Relaxed structures: Fm-3m Pt(111) on P-6m2 WN(0001)

1 cell of Pt(111) on 1 of WN(0001), with [1-10] along [11-20]; the film is strained by +2.2% and +2.2% in the plane and −2.7% along its normal. The learned potential PET-MAD placed the film on the substrate, for up to three pairs of terminations. DFT then relaxed up to 6 Å on each side of the interface, with the rest of the substrate held and the rest of the film rigid, and the same atoms of each slab alone.

The strained slab of Fm-3m Pt(111) alone (Pt6), relaxed in r2SCAN+rVV10:
6
Lattice="2.8449 0 0 -1.4224 2.4637 0 0 0 25.6" pbc="T T F"
Pt -0.035 1.638 7.319
Pt 1.386 0.816 9.546
Pt 1.406 2.445 11.722
Pt -0.012 1.62 13.894
Pt 1.412 0.801 16.079
Pt 1.414 2.448 18.304
